Relaxed crystal structures

Ta2MoO6 (P2/m), relaxed in r2SCAN+U:
{"group": "P2/m", "cell": {"a": 5.21, "b": 8.93, "c": 4.606, "beta": 91.73}, "sites": [["Mo", "1a", 0, 0, 0], ["Mo", "1e", 0.5, 0.5, 0], ["Ta", "2l", 0.5, 0.1485, 0.5], ["Ta", "2k", 0, 0.3316, 0.5], ["O", "2m", 0.3307, 0, 0.761], ["O", "2n", 0.8522, 0.5, 0.7325], ["O", "4o", 0.1716, 0.174, 0.2678], ["O", "4o", 0.6775, 0.673, 0.2674]]}

CuTa16Mo7O48 (C2/m), relaxed in r2SCAN+U:
{"group": "C2/m", "cell": {"a": 10.418, "b": 17.941, "c": 9.166, "beta": 90.4}, "sites": [["Cu", "2a", 0, 0, 0], ["Mo", "2b", 0, 0.5, 0], ["Mo", "4e", 0.25, 0.25, 0], ["Mo", "2c", 0, 0, 0.5], ["Mo", "2d", 0, 0.5, 0.5], ["Mo", "4f", 0.25, 0.25, 0.5], ["Ta", "8j", 0.7557, 0.0725, 0.246], ["Ta", "8j", 0.2485, 0.0857, 0.2482], ["Ta", "8j", -0.0036, 0.1688, 0.2435], ["Ta", "8j", 0.0085, 0.3333, 0.2577], ["O", "4i", 0.835, 0, 0.1089], ["O", "8j", 0.0929, 0.0924, 0.1365], ["O", "4i", 0.3283, 0, 0.1379], ["O", "8j", 0.5882, 0.0856, 0.1343], ["O", "8j", 0.0787, 0.2513, 0.131], ["O", "8j", 0.3405, 0.3349, 0.1317], ["O", "8j", 0.3395, 0.163, 0.1351], ["O", "4i", 0.1742, 0, 0.3647], ["O", "8j", 0.9158, 0.0865, 0.3648], ["O", "4i", 0.6662, 0, 0.3766], ["O", "8j", 0.4137, 0.0879, 0.3675], ["O", "8j", 0.424, 0.2487, 0.37], ["O", "8j", 0.1646, 0.3364, 0.3668], ["O", "8j", 0.1642, 0.1637, 0.3682]]}

CrTa16Mo7O48 (P1), relaxed in r2SCAN+U:
{"group": "P1", "cell": {"a": 10.395, "b": 10.335, "c": 9.187, "alpha": 89.42, "beta": 90.48, "gamma": 119.95}, "sites": [["Cr", "1a", -0.0005, -0.0018, 0.005], ["Mo", "1a", 0.4988, -0.0007, 0.0048], ["Mo", "1a", 0.0025, 0.4996, -0.0048], ["Mo", "1a", 0.4996, 0.501, -0.0007], ["Mo", "1a", 0.0021, 0.0013, 0.4935], ["Mo", "1a", 0.4993, 0.0044, 0.494], ["Mo", "1a", 0.0007, 0.5, 0.4993], ["Mo", "1a", 0.4969, 0.499, 0.507], ["Ta", "1a", 0.3285, 0.1767, 0.25], ["Ta", "1a", 0.176, 0.3198, 0.246], ["Ta", "1a", 0.8232, 0.6451, 0.25], ["Ta", "1a", 0.6696, 0.3479, 0.2535], ["Ta", "1a", 0.1616, 0.8371, 0.2375], ["Ta", "1a", 0.6705, 0.8359, 0.2561], ["Ta", "1a", 0.8343, 0.1737, 0.2391], ["Ta", "1a", 0.3282, 0.663, 0.2582], ["Ta", "1a", 0.6845, 0.8384, 0.7529], ["Ta", "1a", 0.825, 0.6844, 0.7513], ["Ta", "1a", 0.1595, 0.3321, 0.7498], ["Ta", "1a", 0.3456, 0.674, 0.7452], ["Ta", "1a", 0.8238, 0.1481, 0.7542], ["Ta", "1a", 0.3371, 0.1657, 0.7524], ["Ta", "1a", 0.1621, 0.8289, 0.7536], ["Ta", "1a", 0.6793, 0.3428, 0.7468], ["O", "1a", 0.8185, 0.0003, 0.1368], ["O", "1a", -0.0018, 0.8209, 0.1326], ["O", "1a", 0.1615, 0.158, 0.1185], ["O", "1a", 0.324, -0.0037, 0.133], ["O", "1a", 0.498, 0.8232, 0.137], ["O", "1a", 0.6722, 0.1721, 0.1343], ["O", "1a", 0.8373, 0.4969, 0.1216], ["O", "1a", -0.0023, 0.3244, 0.1291], ["O", "1a", 0.1747, 0.674, 0.1323], ["O", "1a", 0.3273, 0.4997, 0.1347], ["O", "1a", 0.5, 0.3283, 0.1303], ["O", "1a", 0.6696, 0.6709, 0.1371], ["O", "1a", 0.1751, -0.0012, 0.3644], ["O", "1a", -0.0001, 0.1733, 0.3622], ["O", "1a", 0.8256, 0.827, 0.3658], ["O", "1a", 0.6731, 0, 0.3675], ["O", "1a", 0.4993, 0.1751, 0.3677], ["O", "1a", 0.3246, 0.8235, 0.3658], ["O", "1a", 0.1726, 0.4997, 0.3659], ["O", "1a", -0.0012, 0.6712, 0.3658], ["O", "1a", 0.8264, 0.3274, 0.3667], ["O", "1a", 0.661, 0.498, 0.3831], ["O", "1a", 0.4976, 0.6744, 0.3698], ["O", "1a", 0.3315, 0.3303, 0.3835], ["O", "1a", 0.1818, -0.0008, 0.8646], ["O", "1a", -0.0012, 0.1753, 0.8656], ["O", "1a", 0.8389, 0.8408, 0.8867], ["O", "1a", 0.6659, 0.0023, 0.8768], ["O", "1a", 0.5026, 0.1761, 0.8672], ["O", "1a", 0.3249, 0.8241, 0.8662], ["O", "1a", 0.1802, 0.501, 0.8653], ["O", "1a", 0.0038, 0.6759, 0.8652], ["O", "1a", 0.8267, 0.3251, 0.8652], ["O", "1a", 0.675, 0.5027, 0.8655], ["O", "1a", 0.4999, 0.6713, 0.8649], ["O", "1a", 0.3279, 0.3277, 0.8629], ["O", "1a", 0.8358, 0.0006, 0.6232], ["O", "1a", 0.0013, 0.8286, 0.6331], ["O", "1a", 0.1751, 0.1743, 0.6362], ["O", "1a", 0.327, 0.0017, 0.6322], ["O", "1a", 0.5002, 0.8309, 0.6343], ["O", "1a", 0.6744, 0.176, 0.6342], ["O", "1a", 0.8279, 0.5022, 0.6332], ["O", "1a", 0.0003, 0.3267, 0.6334], ["O", "1a", 0.1764, 0.6748, 0.6337], ["O", "1a", 0.3193, 0.5006, 0.6326], ["O", "1a", 0.5026, 0.3252, 0.6369], ["O", "1a", 0.6634, 0.6675, 0.6255]]}

PtTa16Mo7O48 (Cm), relaxed in r2SCAN+U:
{"group": "Cm", "cell": {"a": 10.436, "b": 17.932, "c": 9.174, "beta": 90.1}, "sites": [["Pt", "2a", 0.0004, 0, 0.5024], ["Mo", "2a", 0, 0, 0.0003], ["Mo", "2a", 0.4996, 0, 0.0016], ["Mo", "4b", 0.2491, 0.2495, 0.0004], ["Mo", "2a", 0.501, 0, 0.4969], ["Mo", "4b", 0.2497, 0.2499, 0.4988], ["Ta", "4b", 0.7632, 0.0848, 0.2553], ["Ta", "4b", 0.253, 0.0848, 0.2524], ["Ta", "4b", 0.9844, 0.1606, 0.255], ["Ta", "4b", 0.0087, 0.332, 0.2389], ["Ta", "4b", 0.2393, 0.0845, 0.7442], ["Ta", "4b", 0.7458, 0.0843, 0.7486], ["Ta", "4b", 0.0112, 0.1619, 0.7448], ["Ta", "4b", 0.9922, 0.3323, 0.7599], ["O", "2a", 0.8297, 0, 0.1329], ["O", "4b", 0.0869, 0.084, 0.1397], ["O", "2a", 0.3271, 0, 0.1264], ["O", "4b", 0.5855, 0.0877, 0.1325], ["O", "4b", 0.0767, 0.2485, 0.1331], ["O", "4b", 0.3329, 0.3348, 0.1209], ["O", "4b", 0.3427, 0.1638, 0.1312], ["O", "2a", 0.2087, 0, 0.3669], ["O", "4b", 0.9163, 0.0802, 0.3833], ["O", "2a", 0.6709, 0, 0.366], ["O", "4b", 0.4176, 0.0895, 0.3636], ["O", "4b", 0.4238, 0.251, 0.3656], ["O", "4b", 0.1652, 0.3358, 0.3659], ["O", "4b", 0.1682, 0.1621, 0.3658], ["O", "2a", 0.1704, 0, 0.865], ["O", "4b", 0.9124, 0.0841, 0.8599], ["O", "2a", 0.6718, 0, 0.8741], ["O", "4b", 0.4132, 0.0879, 0.8674], ["O", "4b", 0.9217, 0.2486, 0.8652], ["O", "4b", 0.6638, 0.3366, 0.8767], ["O", "4b", 0.6562, 0.1639, 0.8687], ["O", "2a", 0.7914, 0, 0.6342], ["O", "4b", 0.0846, 0.082, 0.62], ["O", "2a", 0.3296, 0, 0.6359], ["O", "4b", 0.5823, 0.0896, 0.6357], ["O", "4b", 0.575, 0.251, 0.6342], ["O", "4b", 0.8345, 0.3363, 0.6338], ["O", "4b", 0.8314, 0.1624, 0.6353]]}

AuTa16Mo7O48 (P-1), relaxed in r2SCAN+U:
{"group": "P-1", "cell": {"a": 10.468, "b": 10.39, "c": 9.198, "alpha": 89.86, "beta": 90.35, "gamma": 120.13}, "sites": [["Au", "1a", 0, 0, 0], ["Mo", "1d", 0.5, 0, 0], ["Mo", "1c", 0, 0.5, 0], ["Mo", "1e", 0.5, 0.5, 0], ["Mo", "1b", 0, 0, 0.5], ["Mo", "1f", 0.5, 0, 0.5], ["Mo", "1g", 0, 0.5, 0.5], ["Mo", "1h", 0.5, 0.5, 0.5], ["Ta", "2i", 0.8261, 0.1465, 0.2464], ["Ta", "2i", 0.6868, 0.8542, 0.2523], ["Ta", "2i", 0.8241, 0.6526, 0.2453], ["Ta", "2i", 0.6783, 0.3387, 0.2572], ["Ta", "2i", 0.3398, 0.1722, 0.2556], ["Ta", "2i", 0.1614, 0.8275, 0.2479], ["Ta", "2i", 0.164, 0.3338, 0.2452], ["Ta", "2i", 0.3465, 0.6732, 0.2579], ["O", "2i", 0.807, -0.0013, 0.1011], ["O", "2i", 0.0008, 0.8049, 0.1373], ["O", "2i", 0.1997, 0.1972, 0.1369], ["O", "2i", 0.33, -0.0011, 0.1443], ["O", "2i", 0.4997, 0.8277, 0.1363], ["O", "2i", 0.6705, 0.17, 0.1367], ["O", "2i", 0.8293, 0.4954, 0.1256], ["O", "2i", 0.0054, 0.3292, 0.1347], ["O", "2i", 0.1777, 0.6734, 0.1373], ["O", "2i", 0.3297, 0.5032, 0.1365], ["O", "2i", 0.5041, 0.3284, 0.1378], ["O", "2i", 0.6751, 0.6681, 0.1351], ["O", "2i", 0.1736, 0.0012, 0.3642], ["O", "2i", 0.0033, 0.1706, 0.3614], ["O", "2i", 0.8343, 0.8298, 0.3615], ["O", "2i", 0.6626, -0.0004, 0.3734], ["O", "2i", 0.5025, 0.1766, 0.37], ["O", "2i", 0.3252, 0.8218, 0.3708], ["O", "2i", 0.1785, 0.503, 0.3667], ["O", "2i", 0, 0.6715, 0.3709], ["O", "2i", 0.8291, 0.329, 0.3674], ["O", "2i", 0.67, 0.4968, 0.3765], ["O", "2i", 0.5024, 0.6746, 0.3675], ["O", "2i", 0.3266, 0.3256, 0.3729]]}

Ta2MoO6 (C2/m), relaxed in r2SCAN+U:
{"group": "C2/m", "cell": {"a": 5.513, "b": 8.858, "c": 4.986, "beta": 99.4}, "sites": [["Mo", "2a", 0, 0, 0], ["Ta", "4h", 0, 0.3325, 0.5], ["O", "4i", 0.5742, 0, 0.2746], ["O", "8j", 0.1583, 0.1785, 0.2864]]}

CrTa16Mo7O48 (P-1), relaxed in r2SCAN+U:
{"group": "P-1", "cell": {"a": 10.568, "b": 10.394, "c": 9.43, "alpha": 87.79, "beta": 93.43, "gamma": 120.3}, "sites": [["Cr", "1a", 0, 0, 0], ["Mo", "1d", 0.5, 0, 0], ["Mo", "1c", 0, 0.5, 0], ["Mo", "1e", 0.5, 0.5, 0], ["Mo", "1b", 0, 0, 0.5], ["Mo", "1f", 0.5, 0, 0.5], ["Mo", "1g", 0, 0.5, 0.5], ["Mo", "1h", 0.5, 0.5, 0.5], ["Ta", "2i", 0.3058, 0.1747, 0.2551], ["Ta", "2i", 0.1598, 0.3184, 0.2558], ["Ta", "2i", 0.8252, 0.6681, 0.2546], ["Ta", "2i", 0.6447, 0.3291, 0.2651], ["Ta", "2i", 0.1614, 0.8404, 0.2512], ["Ta", "2i", 0.6531, 0.836, 0.257], ["Ta", "2i", 0.8251, 0.1739, 0.251], ["Ta", "2i", 0.3142, 0.6564, 0.2633], ["O", "2i", 0.7926, 0.0016, 0.1454], ["O", "2i", 0.9834, 0.8242, 0.1441], ["O", "2i", 0.1463, 0.1644, 0.1233], ["O", "2i", 0.2938, 0.0004, 0.1457], ["O", "2i", 0.481, 0.8179, 0.1459], ["O", "2i", 0.662, 0.1826, 0.1459], ["O", "2i", 0.7876, 0.5001, 0.1474], ["O", "2i", 0.9785, 0.3191, 0.1416], ["O", "2i", 0.1639, 0.682, 0.1442], ["O", "2i", 0.29, 0.4963, 0.1476], ["O", "2i", 0.4795, 0.3211, 0.1466], ["O", "2i", 0.6619, 0.6816, 0.1468], ["O", "2i", 0.1636, -0.0002, 0.3726], ["O", "2i", 0.989, 0.1707, 0.3699], ["O", "2i", 0.8183, 0.8287, 0.3697], ["O", "2i", 0.6647, -0.0004, 0.3719], ["O", "2i", 0.4915, 0.1723, 0.3725], ["O", "2i", 0.318, 0.826, 0.3708], ["O", "2i", 0.1639, 0.5012, 0.3744], ["O", "2i", 0.9893, 0.6714, 0.3692], ["O", "2i", 0.8171, 0.3281, 0.37], ["O", "2i", 0.6661, 0.5003, 0.3741], ["O", "2i", 0.4895, 0.6723, 0.3708], ["O", "2i", 0.3261, 0.3351, 0.3834]]}

CuTa16Mo7O48 (P1), relaxed in r2SCAN+U:
{"group": "P1", "cell": {"a": 10.59, "b": 10.419, "c": 9.412, "alpha": 88.46, "beta": 93.75, "gamma": 120.42}, "sites": [["Cu", "1a", 0.9996, 0.9959, 0.9994], ["Mo", "1a", 0.4987, -0.0004, 0.002], ["Mo", "1a", 0.0008, 0.4997, 0.0008], ["Mo", "1a", 0.4991, 0.4999, 0.002], ["Mo", "1a", -0.0004, -0.0004, 0.4988], ["Mo", "1a", 0.5002, -0.0002, 0.4987], ["Mo", "1a", -0.0003, 0.5003, 0.4984], ["Mo", "1a", 0.502, 0.502, 0.5003], ["Ta", "1a", 0.3011, 0.1702, 0.2535], ["Ta", "1a", 0.1571, 0.3139, 0.2542], ["Ta", "1a", 0.8241, 0.6648, 0.2563], ["Ta", "1a", 0.6405, 0.326, 0.266], ["Ta", "1a", 0.1584, 0.8365, 0.2512], ["Ta", "1a", 0.6518, 0.835, 0.2568], ["Ta", "1a", 0.8239, 0.1729, 0.2508], ["Ta", "1a", 0.313, 0.6533, 0.2647], ["Ta", "1a", 0.6942, 0.8332, 0.7499], ["Ta", "1a", 0.846, 0.6801, 0.7478], ["Ta", "1a", 0.1769, 0.335, 0.7426], ["Ta", "1a", 0.3561, 0.6725, 0.7348], ["Ta", "1a", 0.8455, 0.1667, 0.7458], ["Ta", "1a", 0.3482, 0.1666, 0.7433], ["Ta", "1a", 0.1791, 0.8307, 0.7463], ["Ta", "1a", 0.6851, 0.3426, 0.7363], ["O", "1a", 0.7853, 0.9982, 0.1448], ["O", "1a", 0.9796, 0.8081, 0.145], ["O", "1a", 0.1439, 0.1607, 0.1188], ["O", "1a", 0.2902, 0.9948, 0.1458], ["O", "1a", 0.478, 0.8141, 0.1466], ["O", "1a", 0.6588, 0.1794, 0.1465], ["O", "1a", 0.7818, 0.4942, 0.1487], ["O", "1a", 0.9752, 0.3164, 0.1413], ["O", "1a", 0.1632, 0.6779, 0.1446], ["O", "1a", 0.2874, 0.4922, 0.1479], ["O", "1a", 0.4758, 0.3172, 0.1464], ["O", "1a", 0.6595, 0.6779, 0.1486], ["O", "1a", 0.1611, 0.9974, 0.3719], ["O", "1a", 0.9879, 0.1689, 0.3692], ["O", "1a", 0.8183, 0.8281, 0.3698], ["O", "1a", 0.6646, 0.9993, 0.3736], ["O", "1a", 0.489, 0.1688, 0.3722], ["O", "1a", 0.3177, 0.8238, 0.3721], ["O", "1a", 0.1623, 0.4997, 0.374], ["O", "1a", 0.989, 0.6695, 0.3732], ["O", "1a", 0.8156, 0.3271, 0.3705], ["O", "1a", 0.665, 0.4976, 0.3776], ["O", "1a", 0.4901, 0.6722, 0.3725], ["O", "1a", 0.3281, 0.3364, 0.3807], ["O", "1a", 0.214, 0.002, 0.8542], ["O", "1a", 0.0203, 0.1911, 0.8524], ["O", "1a", 0.8533, 0.8352, 0.8745], ["O", "1a", 0.7087, 0.006, 0.8514], ["O", "1a", 0.5218, 0.1853, 0.8534], ["O", "1a", 0.3401, 0.8203, 0.8542], ["O", "1a", 0.2177, 0.5054, 0.8514], ["O", "1a", 0.0246, 0.6822, 0.8556], ["O", "1a", 0.8377, 0.3217, 0.8551], ["O", "1a", 0.713, 0.5065, 0.8532], ["O", "1a", 0.5242, 0.6835, 0.855], ["O", "1a", 0.3402, 0.3221, 0.8519], ["O", "1a", 0.8383, 0.0013, 0.6291], ["O", "1a", 0.0114, 0.8304, 0.6316], ["O", "1a", 0.1825, 0.1725, 0.6297], ["O", "1a", 0.3351, 0.0006, 0.6265], ["O", "1a", 0.5136, 0.8313, 0.6311], ["O", "1a", 0.6838, 0.1779, 0.6268], ["O", "1a", 0.8377, 0.5022, 0.6282], ["O", "1a", 0.011, 0.3306, 0.6258], ["O", "1a", 0.186, 0.6743, 0.6284], ["O", "1a", 0.3363, 0.5035, 0.6238], ["O", "1a", 0.5109, 0.3291, 0.6292], ["O", "1a", 0.6805, 0.6718, 0.6251]]}

CuTa16Mo7O48 (P1), relaxed in r2SCAN+U:
{"group": "P1", "cell": {"a": 9.185, "b": 10.349, "c": 10.363, "alpha": 119.37, "beta": 90.6, "gamma": 90.58}, "sites": [["Cu", "1a", -0.0003, 0, -0.0001], ["Ta", "1a", 0.2279, 0.1761, 0.3155], ["Ta", "1a", 0.2293, 0.8381, 0.6607], ["Ta", "1a", 0.2356, 0.3375, 0.6575], ["Ta", "1a", 0.2348, 0.6803, 0.3195], ["Ta", "1a", 0.2403, 0.3375, 0.1811], ["Ta", "1a", 0.2409, 0.1814, 0.8465], ["Ta", "1a", 0.2416, 0.8405, 0.183], ["Ta", "1a", 0.2456, 0.6806, 0.841], ["Ta", "1a", 0.7301, 0.3477, 0.6689], ["Ta", "1a", 0.7311, 0.8392, 0.6618], ["Ta", "1a", 0.7326, 0.172, 0.33], ["Ta", "1a", 0.7357, 0.6873, 0.3241], ["Ta", "1a", 0.7391, 0.8339, 0.1775], ["Ta", "1a", 0.7447, 0.3502, 0.1758], ["Ta", "1a", 0.7454, 0.172, 0.8361], ["Ta", "1a", 0.7504, 0.6875, 0.8465], ["Mo", "1a", 0.48, 0.0124, 0.5039], ["Mo", "1a", 0.4851, 0.5114, 0.5004], ["Mo", "1a", 0.4893, 0.5066, 0.998], ["Mo", "1a", 0.4907, 0.0089, 0.0002], ["Mo", "1a", 0.9856, 0.512, 0.5039], ["Mo", "1a", 0.9868, 0.0138, 0.5048], ["Mo", "1a", 0.9955, 0.5077, 0.9992], ["O", "1a", 0.1073, 0.8482, 0.3395], ["O", "1a", 0.1076, 0.3495, 0.3406], ["O", "1a", 0.1183, 0.1846, 0.5025], ["O", "1a", 0.118, 0.6838, 0.5008], ["O", "1a", 0.1197, 0.0082, 0.1782], ["O", "1a", 0.121, 0.5116, 0.1743], ["O", "1a", 0.1225, 0.191, 0.0022], ["O", "1a", 0.1232, 0.0096, 0.6748], ["O", "1a", 0.1226, 0.5091, 0.6762], ["O", "1a", 0.1241, 0.3323, 0.8227], ["O", "1a", 0.1256, 0.8231, 0.816], ["O", "1a", 0.1274, 0.6796, 0.9989], ["O", "1a", 0.3523, 0.0084, 0.8263], ["O", "1a", 0.3519, 0.8352, 0.5002], ["O", "1a", 0.3526, 0.1881, 0.6789], ["O", "1a", 0.3528, 0.3367, 0.5], ["O", "1a", 0.3557, 0.0087, 0.3285], ["O", "1a", 0.3564, 0.508, 0.3267], ["O", "1a", 0.3562, 0.5074, 0.8235], ["O", "1a", 0.3565, 0.6829, 0.6736], ["O", "1a", 0.3574, 0.8359, 0.9994], ["O", "1a", 0.3602, 0.3341, 0.999], ["O", "1a", 0.3676, 0.1719, 0.1635], ["O", "1a", 0.3691, 0.6715, 0.1625], ["O", "1a", 0.6066, 0.8499, 0.34], ["O", "1a", 0.6175, 0.1869, 0.5033], ["O", "1a", 0.6182, 0.0113, 0.6776], ["O", "1a", 0.6181, 0.6856, 0.5009], ["O", "1a", 0.6187, 0.3373, 0.328], ["O", "1a", 0.6215, 0.511, 0.6771], ["O", "1a", 0.6224, 0.5108, 0.1748], ["O", "1a", 0.6224, 0.0113, 0.1754], ["O", "1a", 0.6229, 0.3313, 0.8237], ["O", "1a", 0.623, 0.6833, 0.0013], ["O", "1a", 0.6243, 0.833, 0.8243], ["O", "1a", 0.6278, 0.1845, 0.0017], ["O", "1a", 0.8495, 0.3364, 0.5045], ["O", "1a", 0.8496, 0.0133, 0.3334], ["O", "1a", 0.8506, 0.1975, 0.1904], ["O", "1a", 0.8513, 0.8376, 0.5015], ["O", "1a", 0.8518, 0.6881, 0.6785], ["O", "1a", 0.8533, 0.0078, 0.8182], ["O", "1a", 0.8526, 0.1901, 0.6803], ["O", "1a", 0.8537, 0.5128, 0.329], ["O", "1a", 0.8547, 0.338, 0.0038], ["O", "1a", 0.855, 0.5105, 0.8265], ["O", "1a", 0.8572, 0.8338, 0.0046], ["O", "1a", 0.8686, 0.6717, 0.1631]]}

CrTa16Mo7O48 (P-1), relaxed in r2SCAN+U:
{"group": "P-1", "cell": {"a": 10.46, "b": 10.34, "c": 9.212, "alpha": 89.05, "beta": 91.69, "gamma": 120.49}, "sites": [["Cr", "1a", 0, 0, 0], ["Mo", "1d", 0.5, 0, 0], ["Mo", "1c", 0, 0.5, 0], ["Mo", "1e", 0.5, 0.5, 0], ["Mo", "1b", 0, 0, 0.5], ["Mo", "1f", 0.5, 0, 0.5], ["Mo", "1g", 0, 0.5, 0.5], ["Mo", "1h", 0.5, 0.5, 0.5], ["Ta", "2i", 0.3265, 0.1472, 0.2521], ["Ta", "2i", 0.1686, 0.8539, 0.2425], ["Ta", "2i", 0.8315, 0.6543, 0.2532], ["Ta", "2i", 0.6676, 0.3493, 0.2461], ["Ta", "2i", 0.1698, 0.3269, 0.2521], ["Ta", "2i", 0.667, 0.8305, 0.2563], ["Ta", "2i", 0.8273, 0.1693, 0.2469], ["Ta", "2i", 0.3253, 0.6695, 0.2472], ["O", "2i", 0.8116, 0.0003, 0.1404], ["O", "2i", 0.9987, 0.8311, 0.1317], ["O", "2i", 0.1709, 0.1725, 0.1338], ["O", "2i", 0.3344, 0.0006, 0.1178], ["O", "2i", 0.4958, 0.8235, 0.1361], ["O", "2i", 0.6725, 0.1759, 0.1343], ["O", "2i", 0.8321, 0.5012, 0.122], ["O", "2i", 0.9964, 0.3249, 0.1367], ["O", "2i", 0.173, 0.6745, 0.1317], ["O", "2i", 0.3238, 0.5005, 0.1354], ["O", "2i", 0.5009, 0.3287, 0.1316], ["O", "2i", 0.6696, 0.6734, 0.1367], ["O", "2i", 0.1668, 0, 0.3823], ["O", "2i", 0.9995, 0.1746, 0.3645], ["O", "2i", 0.8249, 0.8267, 0.3666], ["O", "2i", 0.6709, -0.0009, 0.3688], ["O", "2i", 0.4982, 0.1719, 0.3662], ["O", "2i", 0.3256, 0.8272, 0.3643], ["O", "2i", 0.1723, 0.498, 0.364], ["O", "2i", 0.9969, 0.672, 0.3673], ["O", "2i", 0.8241, 0.3275, 0.3671], ["O", "2i", 0.6678, 0.5018, 0.3778], ["O", "2i", 0.4967, 0.6744, 0.367], ["O", "2i", 0.3244, 0.3265, 0.3674]]}

CrTa16Mo7O48 (Cm), relaxed in r2SCAN+U:
{"group": "Cm", "cell": {"a": 10.445, "b": 17.819, "c": 9.183, "beta": 91.43}, "sites": [["Cr", "2a", 0.0056, 0, 0.0077], ["Mo", "2a", 0.4988, 0, 0.0081], ["Mo", "4b", 0.2502, 0.2498, 0.993], ["Mo", "2a", -0.0013, 0, 0.4897], ["Mo", "2a", 0.4997, 0, 0.4917], ["Mo", "4b", 0.2495, 0.2504, 0.5069], ["Ta", "4b", -0.0009, 0.1748, 0.2483], ["Ta", "4b", -0.0006, 0.3239, 0.2511], ["Ta", "4b", 0.2482, 0.0851, 0.2485], ["Ta", "4b", 0.7485, 0.0842, 0.2485], ["Ta", "4b", 0.2494, 0.0781, 0.7469], ["Ta", "4b", 0.7524, 0.0736, 0.753], ["Ta", "4b", -0.003, 0.1648, 0.7515], ["Ta", "4b", 0.0037, 0.3352, 0.7504], ["O", "2a", 0.8146, 0, 0.1356], ["O", "2a", 0.3219, 0, 0.1358], ["O", "2a", 0.1789, 0, 0.3661], ["O", "2a", 0.6759, 0, 0.3671], ["O", "4b", 0.0882, 0.0865, 0.1348], ["O", "4b", 0.5863, 0.0879, 0.1356], ["O", "4b", 0.0875, 0.2497, 0.119], ["O", "4b", 0.3349, 0.3358, 0.1318], ["O", "4b", 0.3361, 0.164, 0.1317], ["O", "4b", 0.9102, 0.0871, 0.3634], ["O", "4b", 0.4104, 0.0878, 0.3652], ["O", "4b", 0.4113, 0.2509, 0.3803], ["O", "4b", 0.1616, 0.3359, 0.3686], ["O", "4b", 0.1624, 0.1642, 0.368], ["O", "2a", 0.1801, 0, 0.8762], ["O", "2a", 0.6609, 0, 0.881], ["O", "2a", 0.8375, 0, 0.6192], ["O", "2a", 0.3364, 0, 0.6249], ["O", "4b", 0.916, 0.0848, 0.8689], ["O", "4b", 0.4143, 0.0867, 0.8661], ["O", "4b", 0.9299, 0.2498, 0.866], ["O", "4b", 0.6639, 0.3379, 0.862], ["O", "4b", 0.6625, 0.1626, 0.8654], ["O", "4b", 0.0869, 0.0862, 0.6315], ["O", "4b", 0.5882, 0.0862, 0.6328], ["O", "4b", 0.5715, 0.2505, 0.6354], ["O", "4b", 0.8389, 0.3365, 0.6365], ["O", "4b", 0.8389, 0.1623, 0.636]]}
